Relaxed point defects in SmInO3 (Pnma)

Each is one defect in a periodic cell, named by the atoms that it adds and removes. Nearby atoms may have rearranged, and its site needn't be the most stable one. Unless it was free, the lattice is the bulk crystal's, which may come from another functional.

In in place of one O atom (In17O47Sm16, charge +5), loosely relaxed in r2SCAN:
80
Lattice="0 0 11.1489 -5.896 -8.1346 5.5745 5.896 -8.1346 5.5745" pbc="T T T"
Sm -0.343 -2.092 2.941
O 1.071 -3.678 3.771
O -1.842 -3.696 4.558
O -0.301 -6.264 4.81
Sm 3.305 -6.139 5.546
In 0.039 -4.14 5.549
Sm -2.552 -6.115 5.629
O 0.3 -2.085 6.214
O 1.838 -7.727 6.534
O 1.844 -4.724 6.645
O -4.086 -7.557 6.68
O 4.674 -7.442 7.227
O -1.021 -4.85 7.184
O -1.164 -7.662 7.368
O -2.64 -10.206 7.656
O 3.249 -10.135 7.948
Sm 0.562 -6.29 8.118
In -2.98 -8.232 8.407
In 3.03 -8.027 8.359
In 2.916 -4.092 8.393
Sm -0.33 -1.975 8.381
Sm -0.41 -10.166 8.472
In -2.185 -5.054 8.774
O 2.642 -6.072 9.135
O 1.13 -8.576 9.381
O 1.1 -3.473 9.417
O 1.11 -11.63 9.494
O -4.753 -8.798 9.465
O -3.498 -6.39 9.459
O -1.981 -3.275 9.777
O 4.182 -8.57 10.032
O -1.735 -8.852 10.132
O -1.904 -11.803 10.203
O -0.64 -5.983 10.181
O -0.269 -14.15 10.577
Sm 2.656 -10.081 10.668
Sm -3.394 -10.243 10.995
In -0.019 -8.106 11.133
In -0.064 -4.042 11.074
In -0.019 -16.236 11.195
In -0.055 -12.14 11.219
Sm 3.312 -6.049 11.313
Sm -2.67 -6.208 11.58
O 0.139 -2.024 11.867
O 0.589 -10.215 12.046
O 1.796 -4.493 12.123
O 1.645 -7.418 12.247
O -4.276 -7.527 12.357
O 1.954 -12.826 12.775
O 3.494 -9.891 12.81
O 4.703 -7.419 12.818
O -1.218 -4.601 12.776
O -1.185 -7.691 12.941
O -0.901 -12.388 13.178
O -2.898 -10.142 13.212
In 1.994 -10.962 13.598
Sm 0.332 -5.987 13.777
Sm 0.334 -14.289 13.851
In 2.964 -8.072 13.858
In 2.925 -4.069 13.929
Sm -0.822 -10.018 13.998
In -3.123 -8.118 14.013
O -3.323 -6.066 14.588
O 2.541 -6.126 14.581
O 1.33 -9.456 14.89
O -4.855 -8.64 15.051
O -1.779 -11.504 15.677
O -1.898 -8.649 15.696
O 4.019 -8.499 15.666
O -0.345 -14.094 16.005
In -0.007 -16.23 16.729
Sm -3.441 -10.195 16.665
In -0.069 -8.236 16.739
In -0.074 -12.147 16.819
Sm 2.732 -10.037 16.87
O 0.403 -10.168 17.444
O 1.893 -12.519 17.596
O -1.113 -12.646 18.561
Sm 0.26 -14.209 19.514
In 2.892 -12.208 19.506

In in place of one O atom (In17O47Sm16, charge -1), loosely relaxed in r2SCAN:
80
Lattice="0 0 11.1489 -5.896 -8.1346 5.5745 5.896 -8.1346 5.5745" pbc="T T T"
In -2.935 -4.083 2.836
Sm -0.386 -2.061 2.806
O 1.169 -3.513 3.844
O -1.673 -3.413 4.413
O -0.238 -6.067 4.913
Sm 3.299 -5.984 5.634
In 0.016 -4.004 5.574
In 0.069 -8.156 5.672
Sm -2.488 -6.2 5.653
O 0.37 -1.991 6.349
O -4.039 -7.687 6.577
O 1.92 -4.437 6.648
O 1.85 -7.42 6.657
O -1.119 -7.436 7.289
O 4.873 -8.017 7.391
O -1.065 -4.44 7.352
O -2.573 -10.198 7.61
O 3.251 -10.178 7.705
Sm 0.5 -5.919 8.148
In -2.835 -8.204 8.331
In -2.983 -4.136 8.257
In 2.949 -8.122 8.353
Sm -0.429 -2.145 8.495
Sm -0.365 -10.305 8.702
O -3.243 -6.249 9.036
O 2.623 -6.113 9.101
O 1.143 -3.603 9.298
O 1.086 -11.845 9.41
O -4.779 -8.698 9.419
O 1.208 -8.731 9.378
O -1.796 -8.792 10.07
O -1.84 -3.631 10.108
O -1.855 -11.81 10.237
O 3.993 -8.588 10.204
O -0.365 -6.034 10.28
O -0.342 -14.3 10.428
In 0.007 -7.971 10.905
Sm 2.569 -10.235 10.999
Sm -3.324 -10.232 11.061
In 0.074 -4.079 11.09
In -0.015 -0.033 11.091
In 5.835 -8.156 11.231
Sm -2.625 -5.963 11.205
In 0.063 -12.285 11.341
Sm 3.3 -6.126 11.258
O 0.255 -10.084 11.528
O 2.143 -12.595 11.783
O 0.421 -2.084 11.8
O -4.177 -7.439 12.194
O 1.687 -4.772 12.338
O 1.503 -7.66 12.446
O -1.291 -7.382 12.711
O -1.128 -13.277 12.913
O 4.689 -7.446 12.916
O -1.11 -4.474 12.859
O 3.297 -10.094 13.136
O -2.55 -10.062 13.202
Sm -0.29 -9.246 13.588
Sm 0.34 -5.939 13.826
In -3.079 -8.09 13.875
In 2.938 -4.063 13.929
Sm 0.396 -14.749 13.976
In -2.69 -12.144 14.026
In 2.984 -8.134 13.997
In 0.363 -11.784 14.385
O 2.578 -6.111 14.647
O -3.24 -6.118 14.663
O -4.77 -8.749 14.954
O 1.278 -8.866 15.18
O -1.746 -8.565 15.595
O 4.12 -8.839 15.669
O -0.383 -14.277 16.03
O -2.291 -12.01 16.147
Sm -3.304 -10.072 16.569
Sm 2.592 -10.293 16.715
In -0.155 -11.969 16.899
O 1.851 -12.649 17.81
O 0.414 -10.018 17.758
O -1.071 -12.619 18.654
Sm 0.394 -14.137 19.42

In in place of one O atom (In17O47Sm16, charge -3), loosely relaxed in r2SCAN:
80
Lattice="0 0 11.1489 -5.896 -8.1346 5.5745 5.896 -8.1346 5.5745" pbc="T T T"
Sm -0.372 -2.068 2.774
O 1.178 -3.539 3.844
O -1.641 -3.332 4.384
O -0.262 -6.038 4.92
Sm 3.211 -6.002 5.54
Sm -2.517 -6.217 5.646
In -0.005 -3.984 5.585
In 0.031 -8.148 5.715
O 0.43 -2.019 6.412
O -4.063 -7.647 6.596
O 1.883 -4.461 6.64
O 1.824 -7.416 6.688
O -1.151 -7.417 7.311
O 4.895 -8.052 7.442
O -1.013 -4.426 7.403
O -2.596 -10.178 7.568
O 3.235 -10.179 7.654
Sm 0.524 -5.929 8.163
In -2.933 -4.112 8.235
In -2.897 -8.201 8.345
In 2.956 -12.183 8.412
In 2.954 -8.133 8.353
Sm -0.399 -2.129 8.55
Sm -0.371 -10.337 8.671
O -3.287 -6.271 9.088
O 2.602 -6.142 9.17
O 1.159 -8.717 9.321
O 1.2 -3.581 9.329
O 1.081 -11.842 9.425
O -4.775 -8.763 9.48
O -1.811 -8.832 10.04
O -1.789 -3.586 10.127
O -1.852 -11.817 10.202
O 3.934 -8.559 10.25
O -0.379 -6.042 10.28
O -0.348 -14.291 10.404
In -0.031 -8 10.894
Sm 2.527 -10.231 11.001
Sm -3.29 -10.269 11.081
In 0.068 -4.086 11.091
Sm -2.637 -5.951 11.211
In 5.82 -8.237 11.286
Sm 3.275 -6.173 11.309
In 0.065 -12.326 11.466
O 0.233 -10.058 11.531
O 2.263 -12.535 11.7
O 0.435 -2.074 11.775
O -4.164 -7.445 12.207
O 1.666 -4.757 12.322
O 1.514 -7.674 12.406
O -1.296 -7.365 12.674
O -1.368 -13.437 12.792
O -1.097 -4.469 12.89
O 3.44 -10.042 13.049
O 4.742 -7.471 12.989
O -2.51 -10.087 13.235
Sm -0.228 -9.236 13.662
Sm 0.35 -5.956 13.836
In -3.055 -8.098 13.861
In -2.615 -12.213 14.02
In 3.009 -8.151 13.965
Sm 0.289 -14.689 14.123
In 0.501 -11.779 14.321
O 2.619 -6.08 14.497
O -3.219 -6.103 14.642
O -4.749 -8.721 14.979
O 1.286 -8.588 15.203
O -1.751 -8.56 15.599
O 4.107 -8.804 15.695
O -2.273 -12.031 16.148
O -0.421 -14.381 16.204
Sm -3.312 -10.105 16.515
Sm 2.525 -10.266 16.627
In 5.876 -8.126 16.704
In -0.149 -12.077 16.768
O 0.372 -10.061 17.69
O 1.852 -12.634 17.798
O -1.043 -12.584 18.619
Sm 0.402 -14.114 19.406
In -2.948 -12.167 19.46

In in place of one O atom (In17O47Sm16, charge +2, atomic moments summing to 0.8 μB), loosely relaxed in r2SCAN:
80
Lattice="0 0 11.1489 -5.896 -8.1346 5.5745 5.896 -8.1346 5.5745" pbc="T T T"
Sm -0.371 -2.05 2.932
O 1.196 -3.471 3.854
O -1.775 -3.624 4.47
O -0.298 -6.106 4.808
In 0.034 -4.079 5.535
In 0.062 -8.064 5.603
Sm 3.307 -6.005 5.634
Sm -2.532 -6.086 5.666
O 0.294 -2.027 6.208
O -4.06 -7.704 6.521
O 1.831 -7.419 6.639
O 1.871 -4.491 6.601
O 0.567 -9.839 6.749
O 4.65 -7.568 7.133
O -1.194 -7.379 7.248
O -1.114 -4.499 7.297
O -2.391 -10.202 7.464
O 3.306 -10.206 7.713
Sm 0.402 -5.987 8.227
In -2.857 -8.17 8.302
In 2.952 -8.091 8.347
In -2.931 -4.07 8.334
In -2.94 -12.179 8.39
Sm -0.424 -2.077 8.375
Sm -0.299 -10.174 8.839
O 2.621 -6.096 9.086
O -3.318 -6.132 9.166
O -4.73 -8.65 9.265
O 1.006 -3.585 9.339
O 1.215 -11.766 9.435
O 1.282 -8.713 9.498
O 4.19 -8.734 9.988
O -1.761 -8.677 10.11
O -1.858 -3.469 10.09
O -1.804 -11.68 10.179
O -0.329 -14.218 10.402
O -0.316 -6.144 10.389
Sm 2.687 -10.204 10.925
Sm -3.34 -10.155 11.112
In -5.853 -8.124 11.082
In -0.081 -4.105 11.122
In 0.053 -12.265 11.192
In 0.138 -8.085 11.153
Sm -2.466 -6.35 11.299
Sm 3.384 -5.97 11.258
O 0.402 -10.183 11.699
O 0.139 -2.027 11.854
O -3.977 -7.831 12.148
O 1.816 -12.883 12.232
O 1.824 -7.468 12.242
O 1.699 -4.57 12.287
O 4.782 -7.522 12.789
O -1.203 -4.793 12.796
O -0.995 -7.797 12.985
O -0.946 -12.608 13.086
O 3.224 -10.164 13.133
O -2.541 -10.211 13.264
Sm 0.41 -14.473 13.624
Sm 0.424 -6.084 13.781
Sm -0.293 -10.104 13.855
In 2.964 -8.128 13.878
In -2.918 -4.149 13.881
In -2.917 -12.214 13.953
In -2.898 -8.211 14.007
O -3.252 -6.217 14.646
O 2.618 -6.108 14.66
O -4.752 -8.765 14.949
O 1.242 -8.86 15.091
O 4.147 -8.692 15.524
O -1.667 -9.002 15.74
O -0.285 -14.288 15.831
In 0.971 -12.594 15.907
O -2.325 -11.876 15.932
Sm -3.654 -10.135 16.566
In 5.853 -8.109 16.604
Sm 2.735 -10.005 16.704
In -0.867 -11.083 17.121
O 1.847 -13.016 17.774
O -1.144 -12.707 18.498
Sm 0.385 -14.208 19.333

In in place of one O atom (In17O47Sm16, charge +4, atomic moments summing to 0.7 μB), relaxed in r2SCAN:
80
Lattice="0 0 11.1489 -5.896 -8.1346 5.5745 5.896 -8.1346 5.5745" pbc="T T T"
Sm -0.34 -2.123 2.977
O 1.1 -3.694 3.803
O -1.813 -3.658 4.511
O -0.32 -6.247 4.807
Sm -2.602 -6.142 5.599
Sm 3.309 -6.128 5.578
In 0.019 -4.155 5.571
In 5.862 -8.131 5.663
O 0.276 -2.105 6.227
O 1.852 -7.732 6.568
O -4.06 -7.594 6.686
O 1.802 -4.745 6.676
O -1.083 -4.973 7.151
O 4.694 -7.433 7.278
O -1.08 -7.832 7.379
O -2.626 -10.224 7.711
O 3.282 -10.135 7.847
Sm 0.529 -6.364 8.124
Sm -0.376 -10.118 8.413
In -2.952 -8.207 8.425
In 3.043 -8.057 8.391
In 2.872 -4.095 8.411
Sm -0.336 -1.89 8.407
In -2.172 -4.863 8.81
O 2.613 -6.087 9.155
O 1.151 -8.602 9.417
O -3.452 -6.308 9.364
O 1.117 -11.59 9.469
O -4.712 -8.816 9.484
O 1.147 -3.364 9.455
O -1.744 -3.218 9.925
O 4.179 -8.667 10.052
O -1.907 -11.852 10.226
O -1.74 -8.839 10.155
O -0.633 -5.959 10.165
O -0.274 -14.173 10.614
Sm 2.658 -10.148 10.78
Sm -3.397 -10.273 10.981
In -0.012 -4.029 11.098
In -0.026 -12.142 11.201
In -0.013 -8.133 11.159
Sm 3.323 -6.049 11.318
Sm -2.638 -6.2 11.546
O 0.238 -2.007 11.929
O 0.534 -10.189 12.087
O 1.822 -4.503 12.14
O 1.658 -7.412 12.228
O -4.285 -7.486 12.327
O 1.873 -12.777 12.433
O 4.692 -7.53 12.822
O -1.183 -4.618 12.795
O -1.197 -7.667 12.938
O 3.387 -10.028 12.973
O -0.985 -12.394 13.135
O -2.918 -10.117 13.202
In 1.784 -11.053 13.703
Sm 0.363 -14.217 13.775
Sm 0.351 -6.002 13.792
In 2.912 -8.105 13.877
Sm -0.872 -10.021 14.03
In -3.133 -8.094 13.982
O 2.587 -6.128 14.587
O -3.354 -6.034 14.556
O 1.21 -9.124 14.901
O -4.905 -8.5 15.016
O -1.801 -11.524 15.686
O -1.942 -8.613 15.694
O 4.029 -8.496 15.681
O -0.348 -14.139 15.944
In 0.002 -16.225 16.696
In -0.023 -12.188 16.745
Sm -3.402 -10.166 16.719
In -0.019 -8.226 16.658
Sm 2.697 -10.044 16.823
O 0.379 -10.194 17.382
O 1.965 -12.478 17.516
O -1.1 -12.722 18.487
Sm 0.221 -14.278 19.547
In -2.929 -12.226 19.511
In 2.885 -12.186 19.473

In in place of one O atom (In17O47Sm16, charge -2, atomic moments summing to 0.7 μB), loosely relaxed in r2SCAN:
80
Lattice="0 0 11.1489 -5.896 -8.1346 5.5745 5.896 -8.1346 5.5745" pbc="T T T"
In -2.938 -4.074 2.83
Sm -0.388 -2.064 2.798
O 1.168 -3.515 3.843
O -1.668 -3.394 4.405
O -0.245 -6.052 4.918
Sm 3.233 -6.002 5.567
In 0.012 -3.996 5.578
In 0.046 -8.14 5.701
Sm -2.5 -6.185 5.664
O 0.399 -2.006 6.38
O -4.056 -7.654 6.586
O 1.907 -4.441 6.644
O 1.825 -7.409 6.688
O -1.136 -7.412 7.31
O 4.877 -8.038 7.411
O -1.055 -4.443 7.361
O -2.587 -10.171 7.594
O 3.24 -10.187 7.675
Sm 0.523 -5.903 8.167
In -2.872 -8.181 8.341
In 2.944 -8.137 8.349
In -2.954 -4.095 8.25
Sm -0.405 -2.139 8.527
Sm -0.375 -10.315 8.687
O -3.287 -6.23 9.057
O 2.642 -6.131 9.13
O 1.171 -3.618 9.298
O 1.08 -11.845 9.411
O -4.781 -8.712 9.445
O 1.196 -8.742 9.372
O -1.806 -8.795 10.06
O -1.8 -3.607 10.117
O -1.86 -11.799 10.206
O 3.989 -8.601 10.2
O -0.365 -6.045 10.29
O -0.356 -14.307 10.378
In -0.01 -7.995 10.909
Sm 2.548 -10.24 10.994
Sm -3.308 -10.244 11.074
In 0.078 -4.079 11.093
Sm -2.622 -5.962 11.208
In 5.83 -8.198 11.265
Sm 3.282 -6.149 11.29
In 0.047 -12.319 11.368
O 0.236 -10.096 11.539
O 2.164 -12.562 11.761
O 0.431 -2.075 11.796
O -4.158 -7.449 12.201
O 1.669 -4.769 12.334
O 1.512 -7.687 12.424
O -1.274 -7.4 12.715
O -1.26 -13.371 12.764
O 4.713 -7.457 12.949
O -1.107 -4.488 12.869
O 3.376 -10.062 13.088
O -2.526 -10.073 13.222
Sm -0.254 -9.282 13.63
Sm 0.345 -5.96 13.833
In -3.062 -8.093 13.877
In -2.603 -12.185 14.021
In 3.004 -8.138 13.982
Sm 0.314 -14.704 14.054
In 0.463 -11.809 14.381
O 2.6 -6.087 14.547
O -3.231 -6.113 14.662
O -4.754 -8.747 14.972
O 1.284 -8.697 15.194
O -1.74 -8.565 15.6
O 4.116 -8.828 15.68
O -0.407 -14.333 16.143
O -2.29 -12.02 16.168
Sm -3.305 -10.079 16.546
Sm 2.556 -10.281 16.666
In 5.878 -8.14 16.682
In -0.166 -11.999 16.858
O 0.396 -10.023 17.734
O 1.853 -12.646 17.795
O -1.058 -12.588 18.651
Sm 0.401 -14.124 19.394
In -2.962 -12.169 19.476

In in place of one Sm atom (In17O48Sm15, charge -2), loosely relaxed in r2SCAN:
80
Lattice="0 0 11.1489 -5.896 -8.1346 5.5745 5.896 -8.1346 5.5745" pbc="T T T"
Sm -0.395 -2.055 2.916
O 1.108 -3.602 3.813
O -1.748 -3.447 4.44
O -0.388 -6.101 4.852
In -5.853 -8.085 5.615
In -0.014 -8.142 5.586
In -0.02 -4.058 5.582
Sm -2.563 -6.103 5.704
Sm 3.322 -6.102 5.712
O 0.337 -2.038 6.329
O -3.834 -7.871 6.369
O 1.772 -7.565 6.639
O 1.78 -4.618 6.622
O 4.632 -7.636 7.239
O -1.119 -7.623 7.337
O -1.127 -4.592 7.326
O 3.264 -10.188 7.622
O -2.625 -10.179 7.655
Sm 0.331 -6.099 8.262
In 2.924 -12.199 8.365
In 2.911 -8.153 8.37
In -3.039 -8.08 8.362
In 2.908 -4.045 8.369
Sm -0.417 -10.148 8.494
Sm -0.42 -2.046 8.498
O -2.981 -6.101 9.133
O 2.58 -6.098 9.095
O 1.087 -11.669 9.364
O 1.144 -8.71 9.444
O 1.132 -3.5 9.433
O -4.681 -8.859 9.504
O -1.791 -11.663 10.079
O -1.801 -8.706 10.095
O 4.103 -8.685 10.08
O -1.803 -3.501 10.092
O -0.334 -14.236 10.39
O -0.269 -6.102 10.462
Sm -3.306 -10.21 11.024
Sm 2.572 -10.212 11.062
In -5.878 -8.136 11.131
In 0.044 -12.25 11.184
In -0.001 -8.146 11.164
In -0.001 -4.056 11.163
Sm -2.526 -6.103 11.296
Sm 3.312 -6.104 11.264
O 2.067 -12.461 11.928
O 0.321 -10.17 11.892
O 0.324 -2.032 11.888
O 1.803 -7.579 12.219
O -4.1 -7.546 12.215
O 1.807 -4.62 12.209
O -1.273 -12.701 12.801
O -1.148 -7.571 12.884
O 4.742 -7.58 12.866
O -1.144 -4.624 12.886
O 3.27 -10.159 13.233
O -2.634 -10.142 13.205
Sm 0.387 -6.098 13.843
In 0.129 -14.234 13.859
In 2.853 -12.259 13.931
In -2.973 -8.131 13.941
In 2.954 -8.128 13.941
Sm -0.396 -10.139 14.068
O -3.289 -6.097 14.688
O 2.618 -6.098 14.675
O -4.802 -8.671 14.95
O 1.108 -8.596 14.964
O 1.21 -11.476 15.071
O -1.793 -11.643 15.648
O -1.749 -8.742 15.595
O 4.101 -8.674 15.664
O -0.378 -14.238 16.055
Sm -3.324 -10.123 16.634
Sm 2.587 -10.141 16.594
In 0.015 -12.202 16.7
O 0.338 -10.165 17.474
O 1.806 -12.775 17.776
O -1.157 -12.764 18.429
Sm 0.371 -14.232 19.362
In -2.941 -12.207 19.508

In in place of one Sm atom (In17O48Sm15, charge -1, atomic moments summing to 0.8 μB), loosely relaxed in r2SCAN:
80
Lattice="0 0 11.1489 -5.896 -8.1346 5.5745 5.896 -8.1346 5.5745" pbc="T T T"
Sm -0.384 -2.057 2.907
O 1.119 -3.586 3.824
O -1.751 -3.468 4.446
O -0.362 -6.101 4.872
In -5.855 -8.097 5.605
In -0.004 -8.141 5.592
In -0.008 -4.058 5.588
In 0.003 -0.019 5.57
Sm -2.568 -6.103 5.693
Sm 3.346 -6.097 5.695
O 0.346 -2.045 6.339
O -3.866 -7.841 6.394
O 1.818 -7.57 6.636
O 1.826 -4.61 6.622
O -1.119 -7.604 7.348
O 4.771 -7.603 7.338
O -1.127 -4.609 7.336
O -2.613 -10.186 7.647
O 3.281 -10.172 7.617
Sm 0.385 -6.097 8.239
In -3.019 -8.117 8.342
In 2.948 -8.145 8.378
Sm -0.399 -10.144 8.501
Sm -0.4 -2.05 8.504
O -3.392 -6.101 9.051
O 2.609 -6.098 9.104
O 1.094 -11.675 9.362
O 1.152 -8.697 9.438
O 1.139 -3.517 9.424
O -4.706 -8.823 9.484
O -1.797 -11.673 10.107
O -1.827 -8.672 10.083
O 4.097 -8.7 10.098
O -1.827 -3.534 10.078
O -0.329 -14.237 10.402
O -0.356 -6.103 10.392
Sm -3.316 -10.195 11.024
Sm 2.565 -10.216 11.051
In -0.009 -4.072 11.148
In 0.041 -12.239 11.177
In -0.01 -8.132 11.15
Sm -2.586 -6.101 11.244
Sm 3.316 -6.103 11.283
O 0.316 -10.163 11.873
O 0.317 -2.04 11.869
O 2.035 -12.492 11.957
O -4.104 -7.554 12.205
O 1.784 -7.561 12.226
O 1.788 -4.639 12.216
O -1.131 -12.74 12.905
O -1.164 -7.555 12.859
O 4.739 -7.57 12.864
O -1.159 -4.639 12.861
O -2.614 -10.159 13.197
O 3.282 -10.151 13.226
Sm 0.375 -6.099 13.839
In 2.875 -12.221 13.911
In -2.964 -8.131 13.928
In 2.953 -8.126 13.943
In 2.954 -4.074 13.936
In 0.169 -14.236 13.95
In -2.948 -12.187 13.951
Sm -0.384 -10.14 14.059
O -3.284 -6.097 14.676
O 2.619 -6.098 14.682
O -4.793 -8.67 14.947
O 1.12 -8.615 14.978
O 1.185 -11.514 15.052
O -1.752 -8.72 15.601
O -1.796 -11.625 15.667
O 4.096 -8.665 15.69
O -0.354 -14.236 16.024
Sm 2.579 -10.156 16.595
Sm -3.331 -10.119 16.621
In 0.001 -12.183 16.715
O 0.347 -10.157 17.485
O 1.802 -12.767 17.767
O -1.16 -12.773 18.427
Sm 0.378 -14.231 19.372
In 2.933 -12.2 19.501
